Relaxed structures from a DFT study of these cases:
- a Ga dangling bond (backed by three N) with added F near the interface of SiO2 on the polar faces of Al0.25Ga0.75N
- a Ga dangling bond (backed by three N) near the interface of SiO2 on the polar faces of Al0.25Ga0.75N

They can include metastable forms and reference structures, such as a clean host or a free molecule. Learned potentials proposed many of the starting structures, and made any amorphous part.

A periodic cell (Al20FGa59H5N75O73Si33, charge +1, net moment 1 μB), relaxed in r2SCAN:
266
Lattice="11.4786 0 0 -0.4415 11.4701 0 0.8757 -0.6175 24.9292" pbc="T T T"
N 2.288 8.831 0.445
N 8.485 7.169 0.488
N 4.612 11.056 0.594
N 9.392 4.149 0.692
N 3.286 5.707 0.725
N 0.149 6.437 0.708
N 5.411 7.923 0.687
N 6.232 4.888 0.751
N 10.742 9.555 0.849
N 7.773 10.315 0.845
N 1.87 0.406 0.868
N 10.363 1.123 0.936
N 7.213 1.896 0.874
N 1.022 3.384 0.856
N 4.121 2.685 0.954
Ga 10.281 7.704 1.235
Ga 4.082 9.29 1.219
Ga 3.731 0.838 1.32
Ga 11.144 4.691 1.346
Ga 8.024 5.402 1.261
Ga 1.908 7.024 1.27
Ga 7.21 8.505 1.309
Al 1.04 10.056 1.285
Ga 6.784 0.075 1.358
Ga 9.004 2.383 1.413
Ga 2.774 3.964 1.433
Al 5.009 6.169 1.382
Al 9.474 10.845 1.442
Al 0.582 1.646 1.465
Ga 5.898 3.162 1.504
N 10.263 7.713 3.218
N 4.097 9.219 3.224
N 1.09 9.977 3.204
N 6.764 0.08 3.309
N 3.715 0.848 3.294
N 0.617 1.635 3.33
N 11.16 4.68 3.295
N 8.022 5.442 3.252
N 4.996 6.211 3.282
N 1.962 7.005 3.26
N 7.149 8.476 3.263
N 9.434 10.786 3.317
N 8.963 2.396 3.358
N 5.896 3.199 3.418
N 2.798 3.988 3.365
Ga 1.939 0.318 3.885
Ga 10.315 1.114 3.936
Ga 9.38 4.201 3.928
Al 6.305 4.97 3.929
Al 3.253 5.739 3.908
Ga 0.152 6.474 3.875
Ga 8.505 7.216 3.898
Al 5.413 7.98 3.871
Al 2.372 8.755 3.881
Ga 10.772 9.492 3.868
Ga 7.651 10.265 3.92
Ga 4.562 11.013 3.923
Ga 7.197 1.866 3.973
Ga 4.109 2.647 3.955
Ga 1.024 3.425 3.954
N 1.928 0.329 5.835
N 6.305 4.967 5.831
N 3.223 5.746 5.81
N 5.402 8.016 5.787
N 2.395 8.734 5.807
N 10.765 9.501 5.823
N 10.31 1.1 5.875
N 7.178 1.831 5.911
N 4.098 2.645 5.901
N 0.99 3.432 5.89
N 9.427 4.203 5.879
N 0.172 6.442 5.856
N 8.513 7.238 5.861
N 7.614 10.3 5.883
N 4.587 11.003 5.893
Al 11.172 4.683 6.446
Al 1.922 6.978 6.408
Al 6.755 0.078 6.488
Ga 3.687 0.834 6.488
Ga 0.608 1.609 6.479
Ga 8.969 2.384 6.459
Ga 5.883 3.177 6.496
Ga 2.773 3.962 6.474
Ga 8.063 5.452 6.513
Ga 4.987 6.24 6.52
Ga 10.294 7.733 6.465
Ga 7.16 8.499 6.497
Al 4.128 9.248 6.458
Ga 1.05 10.017 6.462
Ga 9.422 10.769 6.454
N 11.17 4.643 8.334
N 1.924 6.956 8.295
N 6.757 0.095 8.386
N 0.64 1.556 8.432
N 8.967 2.366 8.382
N 2.797 3.931 8.425
N 10.269 7.755 8.438
N 4.17 9.224 8.367
N 1.058 10.076 8.434
N 9.433 10.752 8.402
N 3.657 0.881 8.452
N 5.847 3.213 8.458
N 8.012 5.428 8.475
N 5.026 6.238 8.528
N 7.12 8.47 8.472
Ga 0.154 6.436 8.906
Ga 10.298 1.087 8.989
Ga 7.196 1.896 9.028
Al 4.099 2.671 8.955
Ga 1.023 3.37 9.022
Ga 9.399 4.149 9.007
Ga 2.374 8.73 8.95
Ga 7.65 10.271 9.015
Ga 4.553 11.031 9.025
Al 1.948 0.342 9.069
Al 6.288 4.94 9.138
Ga 3.222 5.719 9.101
Ga 8.481 7.22 9.076
Ga 10.781 9.539 9.065
Al 5.405 8.002 9.16
N 4.052 2.727 10.811
N 0.154 6.429 10.813
N 2.384 8.672 10.843
N 10.292 1.084 10.898
N 9.407 4.077 10.921
N 7.692 10.274 10.934
N 1.971 0.349 11.019
N 7.246 1.906 10.979
N 0.965 3.281 10.991
N 4.537 11.027 11.009
N 6.286 4.921 11.097
N 3.129 5.758 11.107
N 8.515 7.217 11.07
N 5.351 8.073 11.159
N 10.823 9.53 11.173
Ga 10.339 7.686 11.388
Ga 6.785 0.106 11.527
Ga 3.779 0.973 11.511
Ga 11.166 4.641 11.492
Al 1.78 7.027 11.548
Al 0.544 1.499 11.576
Al 9.009 2.344 11.566
Ga 5.813 3.071 11.595
Ga 2.721 3.913 11.612
Al 3.945 9.338 11.645
Ga 9.415 10.812 11.596
Ga 8.12 5.364 11.663
Ga 7.198 8.546 11.718
Ga 1.228 9.986 11.662
Ga 4.945 6.217 11.818
O 5.095 1.985 13.042
F 1.1 7.658 12.987
O 2.73 9.833 13.093
O 11.72 0.957 13.204
H 2.631 3.747 13.171
O 11.325 5.141 13.218
O 6.949 -0.069 13.295
O 9.322 2.154 13.261
O 8.654 5.197 13.374
O 7.572 8.922 13.475
O 5.024 6.001 13.636
O 9.092 11.056 13.756
Si 10.305 1.105 13.981
Si 7.505 10.42 14.065
Si 10.05 5.246 14.182
Si 5.225 2.309 14.648
O 3.415 7.767 14.591
Si 3.03 9.321 14.666
O 6.401 3.448 14.766
O 4.381 10.146 14.92
Si 4.178 6.386 14.959
O 3.735 2.782 15.092
O 10.033 6.635 15.056
O 2.989 5.288 15.212
O 10.185 4.07 15.266
O 10.638 1.505 15.506
O 5.627 1.079 15.603
O 6.921 10.507 15.579
O 1.174 3.28 15.685
Si 2.704 3.806 15.811
O 1.894 9.537 15.796
O 7.763 5.617 15.868
Si 5.378 10.969 15.879
Si 11.091 2.993 16.03
Si 7.145 4.097 16.065
Si 8.943 6.72 16.246
O 5.064 6.586 16.337
O 8.637 8.313 16.501
O 10.932 9.677 16.647
O 8.171 3.034 16.725
Si 0.984 9.402 17.15
O 5.959 4.287 17.158
O 3.032 3.834 17.369
Si 9.482 9.424 17.35
O 4.901 10.591 17.366
O 10.654 3.087 17.594
O 8.632 10.781 17.632
Si 5.616 5.786 17.671
O 9.494 6.215 17.688
O 1.081 7.945 17.903
Si 9.091 2.994 18.076
O 1.467 10.541 18.222
O 6.953 6.323 18.466
Si 3.16 4.641 18.745
O 4.423 5.662 18.745
O 9.87 8.921 18.846
Si 5.391 -0.431 18.918
O 8.895 1.622 18.884
Si 8.466 5.821 18.889
Si 8.491 0.07 18.968
O 8.605 4.209 19.043
O 1.85 5.564 18.96
O 4.5 0.916 19.114
O 6.916 -0.033 19.178
Si 1.398 7.086 19.269
Si 1.698 -0.36 19.741
O 3.403 3.452 19.799
O 4.476 9.759 19.816
O 2.096 1.197 19.931
O 2.622 7.84 20.007
Si 3.576 1.872 20.06
Si 9.963 9.853 20.182
O 11.204 10.876 20.157
O 8.936 6.528 20.257
O 11.601 6.905 20.273
O 8.673 10.805 20.275
Si 3.279 9.131 20.72
O 2.161 10.298 20.809
Si 10.207 7.142 21.052
O 10.065 8.735 21.326
O 4.305 1.889 21.503
O 5.832 -0.232 22.084
O 3.641 8.685 22.251
Si 5.221 1.164 22.585
O 10.105 6.463 22.557
O 5.345 4.166 23.236
O 1.559 7.298 23.232
O 6.135 8.633 23.161
O 11.48 4.265 23.288
O 2.748 4.683 23.349
O 10.185 1.906 23.393
O 6.416 1.957 23.358
O 8.786 4.106 23.377
O 7.395 6.243 23.396
O 1.544 0.881 23.504
O 4.685 6.585 23.528
Si 2.687 8.38 23.548
Ga 6.01 10.367 23.545
O 8.195 -0.564 23.574
O 8.72 8.324 23.564
O 10.332 10.343 23.622
O 4.13 0.614 23.721
Ga 7.03 3.752 23.734
Ga 1.186 5.563 23.68
Si 8.957 6.739 23.671
O 1.973 9.853 23.676
Si 10.208 3.452 23.802
Si 6.146 7.229 23.838
Ga 11.276 0.586 23.882
Si 4.194 5.062 23.856
Si 2.702 -0.068 24.037
Si 8.859 9.851 24
H 8.065 1.248 24.778
H 1.925 2.755 24.759
H 11.562 9.033 24.757
H 5.085 2.111 24.87

A periodic cell (Al20FGa59H5N75O73Si33, charge +2), relaxed in r2SCAN:
266
Lattice="11.4786 0 0 -0.4415 11.4701 0 0.8757 -0.6175 24.9292" pbc="T T T"
N 2.301 8.813 0.431
N 8.493 7.147 0.489
N 4.621 11.039 0.586
N 9.403 4.127 0.684
N 6.244 4.868 0.741
N 3.298 5.687 0.711
N 0.16 6.418 0.695
N 5.421 7.906 0.674
N 1.032 3.363 0.847
N 10.751 9.532 0.844
N 1.879 0.387 0.858
N 10.372 1.103 0.932
N 7.224 1.876 0.868
N 4.131 2.661 0.943
N 7.779 10.301 0.852
Ga 10.291 7.681 1.223
Ga 4.092 9.27 1.204
Ga 3.738 0.815 1.311
Ga 11.156 4.671 1.329
Ga 8.036 5.38 1.252
Ga 1.92 7.006 1.251
Ga 7.218 8.487 1.299
Al 1.05 10.035 1.267
Ga 6.79 0.056 1.355
Ga 9.015 2.362 1.403
Ga 2.785 3.943 1.414
Al 5.021 6.15 1.367
Al 9.484 10.825 1.435
Al 0.593 1.624 1.455
Ga 5.907 3.141 1.49
N 8.037 5.411 3.243
N 1.975 6.979 3.247
N 10.275 7.685 3.21
N 4.111 9.193 3.212
N 1.1 9.951 3.192
N 6.775 0.051 3.308
N 3.723 0.818 3.288
N 0.626 1.605 3.326
N 11.173 4.653 3.284
N 5.012 6.184 3.269
N 7.163 8.449 3.255
N 9.447 10.76 3.315
N 8.977 2.365 3.355
N 5.909 3.168 3.407
N 2.81 3.957 3.35
Ga 1.948 0.287 3.881
Ga 10.328 1.083 3.937
Ga 4.12 2.615 3.942
Ga 1.037 3.396 3.94
Ga 9.394 4.172 3.917
Al 6.319 4.938 3.915
Al 3.268 5.708 3.888
Ga 0.168 6.447 3.86
Ga 8.517 7.186 3.886
Al 5.426 7.953 3.857
Al 2.386 8.73 3.865
Ga 10.788 9.465 3.858
Ga 7.666 10.235 3.916
Ga 4.572 10.982 3.915
Ga 7.209 1.836 3.966
N 1.933 0.293 5.838
N 6.322 4.927 5.816
N 3.241 5.705 5.789
N 0.186 6.408 5.843
N 8.525 7.199 5.848
N 5.419 7.985 5.774
N 2.407 8.71 5.791
N 10.778 9.467 5.814
N 10.323 1.061 5.883
N 7.192 1.794 5.908
N 4.108 2.605 5.888
N 1 3.395 5.879
N 9.439 4.164 5.872
N 7.633 10.263 5.883
N 4.599 10.97 5.885
Al 11.182 4.647 6.436
Al 1.945 6.948 6.375
Al 4.142 9.214 6.445
Al 6.767 0.039 6.483
Ga 3.696 0.795 6.484
Ga 0.62 1.58 6.489
Ga 8.979 2.35 6.46
Ga 5.89 3.141 6.483
Ga 2.783 3.922 6.461
Ga 8.073 5.417 6.506
Ga 5.007 6.206 6.496
Ga 10.303 7.7 6.452
Ga 7.175 8.46 6.495
Ga 1.055 9.98 6.467
Ga 9.439 10.726 6.466
N 1.971 6.921 8.25
N 11.181 4.6 8.325
N 6.774 0.044 8.384
N 3.664 0.828 8.448
N 0.652 1.528 8.447
N 8.983 2.319 8.388
N 5.852 3.164 8.442
N 2.802 3.877 8.411
N 10.284 7.706 8.412
N 4.192 9.182 8.354
N 1.056 10.027 8.444
N 9.463 10.689 8.42
N 8.027 5.383 8.468
N 5.058 6.199 8.489
N 7.15 8.421 8.47
Ga 0.199 6.408 8.85
Ga 2.397 8.689 8.934
Ga 10.317 1.031 9.001
Ga 7.2 1.849 9.018
Al 4.104 2.618 8.954
Ga 9.412 4.111 9.007
Ga 7.674 10.221 9.021
Ga 4.564 10.981 9.021
Al 1.95 0.295 9.075
Ga 1.03 3.344 9.053
Al 6.296 4.891 9.122
Ga 3.264 5.663 9.052
Ga 8.521 7.171 9.101
Al 5.428 7.956 9.15
Ga 10.796 9.446 9.127
N 0.275 6.402 10.714
N 4.046 2.66 10.807
N 2.407 8.638 10.824
N 10.3 1.02 10.908
N 9.407 4.047 10.933
N 7.718 10.223 10.94
N 1.957 0.306 11.026
N 7.241 1.859 10.961
N 0.949 3.282 11.05
N 3.212 5.679 11.012
N 4.54 10.978 11.009
N 6.269 4.862 11.071
N 8.543 7.148 11.072
N 5.374 8.034 11.142
N 10.837 9.39 11.261
Ga 11.159 4.701 11.447
Ga 6.791 0.059 11.514
Ga 3.769 0.915 11.495
Al 1.902 6.942 11.455
Al 0.538 1.473 11.603
Al 9.001 2.296 11.55
Ga 5.802 3.024 11.603
Ga 2.753 3.882 11.645
Ga 10.398 7.458 11.603
Ga 9.447 10.73 11.637
Ga 8.07 5.319 11.668
Ga 7.225 8.487 11.72
Al 3.955 9.287 11.656
Ga 1.233 9.935 11.663
Ga 4.96 6.185 11.806
O 10.705 5.89 12.879
O 5.124 2 13.076
F 1.579 7.188 13.075
O 2.7 9.743 13.094
O 11.688 0.94 13.225
O 9.264 2.111 13.241
H 2.729 3.806 13.187
O 6.934 -0.132 13.275
O 8.32 5.125 13.449
O 7.594 8.884 13.476
O 5 6.119 13.63
O 9.075 11.037 13.797
Si 10.266 1.102 13.989
Si 9.746 5.443 14.126
Si 7.491 10.379 14.073
Si 5.224 2.346 14.68
Si 3 9.381 14.717
O 6.308 3.561 14.805
O 3.517 7.879 14.823
O 10.374 4.189 14.9
O 4.249 10.368 14.923
Si 4.202 6.434 15.004
O 3.73 2.76 15.147
O 9.801 6.751 15.08
O 3.03 5.311 15.208
O 10.593 1.62 15.48
O 5.739 1.157 15.636
O 1.197 3.326 15.608
O 6.86 10.464 15.563
Si 2.719 3.836 15.811
O 1.802 9.592 15.784
Si 11.096 3.129 15.886
Si 5.358 11.032 15.885
O 7.668 5.678 15.952
Si 7.077 4.147 16.107
Si 8.795 6.82 16.333
O 5.094 6.539 16.386
O 8.204 3.121 16.636
O 8.495 8.402 16.584
O 10.853 9.694 16.644
Si 0.911 9.44 17.149
O 5.963 4.262 17.282
O 10.64 3.333 17.433
O 2.976 3.891 17.383
Si 9.411 9.493 17.379
O 4.914 10.636 17.377
O 8.581 10.864 17.62
O 9.438 6.315 17.729
Si 5.596 5.774 17.752
O 1.034 7.982 17.892
Si 9.119 3.095 17.992
O 1.379 10.575 18.233
O 6.915 6.346 18.553
O 8.99 1.709 18.79
Si 3.102 4.677 18.772
O 4.377 5.683 18.796
Si 5.396 -0.351 18.919
Si 8.486 0.189 18.948
Si 8.441 5.861 18.935
O 9.816 9.005 18.872
O 8.603 4.25 19.012
O 1.802 5.614 18.993
O 4.45 0.959 19.095
O 6.904 0.144 19.166
Si 1.378 7.152 19.268
Si 1.666 -0.334 19.763
O 3.339 3.48 19.82
O 4.51 9.83 19.826
O 2.053 1.226 19.947
O 2.633 7.907 19.956
Si 3.533 1.899 20.062
Si 9.909 9.922 20.214
O 11.192 10.89 20.244
O 8.932 6.536 20.307
O 11.592 7.027 20.296
O 8.653 10.926 20.265
Si 3.298 9.178 20.698
O 2.179 10.342 20.802
Si 10.192 7.203 21.075
O 9.957 8.786 21.348
O 4.291 1.893 21.495
O 5.859 -0.218 22.074
O 3.649 8.698 22.226
Si 5.214 1.166 22.568
O 10.136 6.498 22.574
O 5.362 4.165 23.214
O 1.584 7.278 23.21
O 6.128 8.624 23.151
O 6.406 1.963 23.348
O 11.49 4.248 23.277
O 2.757 4.66 23.34
O 10.185 1.887 23.391
O 8.805 4.106 23.368
O 7.402 6.222 23.386
O 1.548 0.865 23.5
O 4.692 6.573 23.513
Si 2.702 8.368 23.523
Ga 6.015 10.359 23.533
O 8.201 -0.577 23.573
O 8.694 8.305 23.596
O 10.337 10.319 23.637
O 4.135 0.592 23.704
Ga 7.047 3.758 23.72
Ga 1.196 5.549 23.659
Si 8.964 6.721 23.675
O 1.973 9.833 23.672
Si 10.22 3.436 23.791
Si 4.201 5.049 23.841
Si 6.156 7.217 23.823
Ga 11.281 0.567 23.869
Si 2.707 -0.087 24.025
Si 8.859 9.834 24.007
H 1.932 2.729 24.749
H 8.081 1.224 24.772
H 11.568 9.012 24.752
H 5.101 2.084 24.859

A periodic cell (Al20FGa59H5N75O73Si33, charge +3, net moment 1 μB), relaxed in r2SCAN:
266
Lattice="11.4786 0 0 -0.4415 11.4701 0 0.8757 -0.6175 24.9292" pbc="T T T"
N 2.297 8.816 0.42
N 8.509 7.172 0.508
N 4.608 11.056 0.569
N 9.416 4.15 0.699
N 3.315 5.69 0.731
N 0.176 6.418 0.699
N 5.418 7.927 0.676
N 7.22 1.906 0.842
N 6.279 4.947 0.789
N 10.743 9.541 0.848
N 7.768 10.313 0.838
N 1.86 0.386 0.855
N 10.357 1.11 0.93
N 4.135 2.677 0.903
N 1.038 3.366 0.854
Ga 10.313 7.692 1.24
Ga 4.082 9.295 1.21
Ga 6.782 0.084 1.337
Ga 3.726 0.833 1.298
Ga 8.083 5.413 1.317
Ga 1.927 7.012 1.265
Ga 7.221 8.509 1.317
Al 1.042 10.037 1.28
Ga 9.011 2.38 1.411
Ga 2.787 3.942 1.433
Ga 11.173 4.677 1.355
Al 5.016 6.191 1.416
Al 9.473 10.833 1.438
Al 0.579 1.631 1.46
Ga 5.908 3.176 1.454
N 10.28 7.698 3.219
N 4.106 9.21 3.21
N 1.099 9.96 3.198
N 6.77 0.076 3.289
N 3.72 0.84 3.273
N 0.622 1.621 3.325
N 11.178 4.667 3.3
N 8.048 5.435 3.276
N 5.006 6.208 3.297
N 1.977 6.99 3.256
N 7.16 8.465 3.263
N 9.442 10.771 3.313
N 8.973 2.388 3.353
N 5.905 3.196 3.38
N 2.811 3.972 3.362
Ga 1.946 0.304 3.872
Ga 10.319 1.099 3.927
Ga 4.127 2.634 3.94
Ga 9.402 4.184 3.937
Al 6.321 4.957 3.921
Al 3.261 5.724 3.912
Ga 0.166 6.461 3.877
Ga 8.523 7.214 3.909
Al 5.423 7.979 3.872
Al 2.383 8.741 3.874
Ga 10.781 9.479 3.865
Ga 7.656 10.262 3.91
Ga 4.57 11.006 3.905
Ga 7.203 1.861 3.953
Ga 1.036 3.408 3.953
N 1.935 0.309 5.826
N 6.324 4.947 5.819
N 3.232 5.723 5.819
N 5.413 8.006 5.782
N 2.404 8.714 5.802
N 10.772 9.481 5.825
N 10.316 1.083 5.868
N 7.189 1.816 5.896
N 4.113 2.624 5.894
N 0.999 3.415 5.896
N 9.444 4.186 5.886
N 0.181 6.425 5.86
N 8.526 7.225 5.87
N 7.621 10.288 5.874
N 4.597 10.983 5.879
Al 1.927 6.961 6.4
Al 4.135 9.23 6.447
Ga 1.059 9.997 6.447
Ga 9.428 10.753 6.442
Al 6.763 0.064 6.474
Ga 3.697 0.807 6.465
Ga 0.612 1.586 6.463
Ga 8.98 2.367 6.451
Ga 5.902 3.16 6.478
Ga 2.783 3.932 6.463
Al 11.183 4.67 6.451
Ga 8.079 5.433 6.506
Ga 5.012 6.225 6.49
Ga 10.307 7.714 6.47
Ga 7.17 8.49 6.487
N 11.181 4.635 8.35
N 1.929 6.932 8.292
N 6.763 0.074 8.379
N 3.667 0.842 8.437
N 0.641 1.533 8.425
N 8.982 2.351 8.378
N 5.866 3.192 8.442
N 2.809 3.888 8.444
N 4.168 9.194 8.366
N 1.063 10.05 8.429
N 9.437 10.732 8.396
N 8.027 5.406 8.472
N 5.06 6.22 8.498
N 10.282 7.727 8.46
N 7.127 8.457 8.464
Al 4.137 2.617 8.904
Ga 0.17 6.418 8.936
Ga 2.374 8.705 8.945
Al 1.95 0.318 9.037
Ga 10.299 1.063 8.981
Ga 7.213 1.875 9.013
Ga 0.997 3.339 8.991
Ga 9.408 4.131 9.013
Ga 3.264 5.71 9.004
Ga 10.783 9.521 9.044
Ga 7.657 10.252 9.008
Ga 4.565 10.996 9.006
Al 6.309 4.915 9.122
Ga 8.476 7.2 9.062
Al 5.418 7.982 9.141
N 4.11 2.645 10.786
N 10.306 1.064 10.893
N 9.433 4.063 10.93
N 0.184 6.426 10.878
N 2.361 8.615 10.851
N 7.695 10.254 10.932
N 1.97 0.32 10.995
N 7.267 1.883 10.961
N 0.995 3.258 11.032
N 3.208 5.69 11.021
N 4.538 10.973 11.011
N 6.308 4.894 11.091
N 8.498 7.201 11.06
N 5.348 8.038 11.149
Ga 2.763 3.875 11.21
N 10.821 9.508 11.186
Ga 10.31 7.671 11.334
Ga 6.792 0.088 11.508
Ga 3.773 0.902 11.451
Ga 11.172 4.628 11.546
Al 1.875 6.926 11.512
Al 0.547 1.459 11.582
Al 9.026 2.325 11.562
Ga 5.861 3.048 11.598
Al 3.934 9.282 11.642
Ga 1.216 9.972 11.617
Ga 9.412 10.798 11.601
Ga 8.143 5.341 11.664
Ga 7.193 8.537 11.722
Ga 4.991 6.187 11.781
O 5.141 2.077 13.066
O 2.666 9.709 13.085
O 11.722 0.895 13.202
F 1.821 6.968 13.204
O 6.938 -0.002 13.281
O 9.352 2.147 13.256
O 11.338 5.085 13.286
O 8.647 5.24 13.384
O 7.471 8.949 13.49
O 4.959 6.028 13.628
O 9.06 11.045 13.772
Si 10.307 1.076 13.982
Si 7.446 10.455 14.067
Si 10.028 5.234 14.205
H 2.143 5.852 14.476
Si 5.236 2.438 14.651
Si 3.011 9.433 14.697
O 6.409 3.558 14.818
O 3.664 7.967 14.838
O 4.205 10.485 14.854
O 3.72 3.021 14.951
Si 4.296 6.518 14.989
O 2.811 5.483 15.113
O 10.053 6.614 15.101
O 10.13 4.052 15.292
O 10.665 1.491 15.501
O 6.812 10.572 15.563
O 5.577 1.246 15.679
O 1.142 3.34 15.687
Si 2.645 3.869 15.776
O 1.807 9.536 15.762
Si 5.737 -0.357 15.867
O 7.782 5.602 15.949
Si 11.049 2.984 16.041
Si 7.183 4.082 16.149
Si 8.962 6.709 16.294
O 5.067 6.42 16.395
O 8.591 8.29 16.508
O 10.861 9.67 16.636
O 8.2 2.98 16.753
Si 0.911 9.398 17.129
O 3.124 4.082 17.253
O 6.036 4.22 17.297
O 4.821 10.619 17.323
Si 9.419 9.414 17.356
O 10.672 3.057 17.614
O 8.563 10.768 17.627
O 9.528 6.232 17.741
Si 5.666 5.714 17.783
O 1.035 7.937 17.866
Si 9.111 2.958 18.113
O 1.397 10.522 18.205
O 6.988 6.311 18.537
Si 3.157 4.705 18.741
O 4.462 5.659 18.85
O 9.81 8.904 18.847
Si 5.331 -0.403 18.875
O 8.918 1.593 18.925
O 1.842 5.605 18.939
Si 8.509 5.803 18.936
Si 8.434 0.061 18.967
O 6.849 0.032 19.124
O 4.41 0.926 19.052
O 8.638 4.19 19.06
Si 1.374 7.123 19.252
Si 1.609 -0.374 19.718
O 3.3 3.425 19.683
O 1.968 1.196 19.838
O 4.441 9.805 19.806
Si 3.445 1.851 19.971
O 2.605 7.883 19.966
Si 9.884 9.834 20.185
O 11.124 10.857 20.152
O 8.962 6.474 20.326
O 11.605 6.942 20.279
O 8.573 10.758 20.272
Si 3.243 9.168 20.704
O 2.115 10.331 20.791
Si 10.225 7.148 21.082
O 10.012 8.731 21.339
O 4.105 1.832 21.447
O 5.848 -0.22 22.047
O 3.615 8.715 22.236
Si 5.047 1.091 22.476
O 10.18 6.494 22.602
O 6.098 8.615 23.131
O 6.271 1.964 23.159
O 1.606 7.232 23.195
O 5.418 4.019 23.325
O 11.559 4.202 23.284
O 2.807 4.599 23.349
O 10.144 1.904 23.415
O 8.898 4.199 23.354
O 7.419 6.202 23.414
O 1.5 0.858 23.494
O 4.769 6.471 23.472
Si 2.666 8.369 23.53
Ga 5.987 10.356 23.527
O 8.17 -0.585 23.559
O 8.661 8.294 23.576
O 10.306 10.32 23.609
O 4.069 0.531 23.671
Ga 1.247 5.511 23.677
Si 9.018 6.732 23.701
O 1.894 9.809 23.674
Si 10.263 3.448 23.815
Ga 7.157 4.197 23.781
Si 6.151 7.232 23.84
Ga 11.235 0.568 23.876
Si 4.238 4.984 23.876
Si 2.635 -0.113 24.029
Si 8.835 9.833 23.994
H 8.114 1.263 24.746
H 5.08 2.112 24.818
H 1.934 2.74 24.757
H 11.562 9.019 24.756
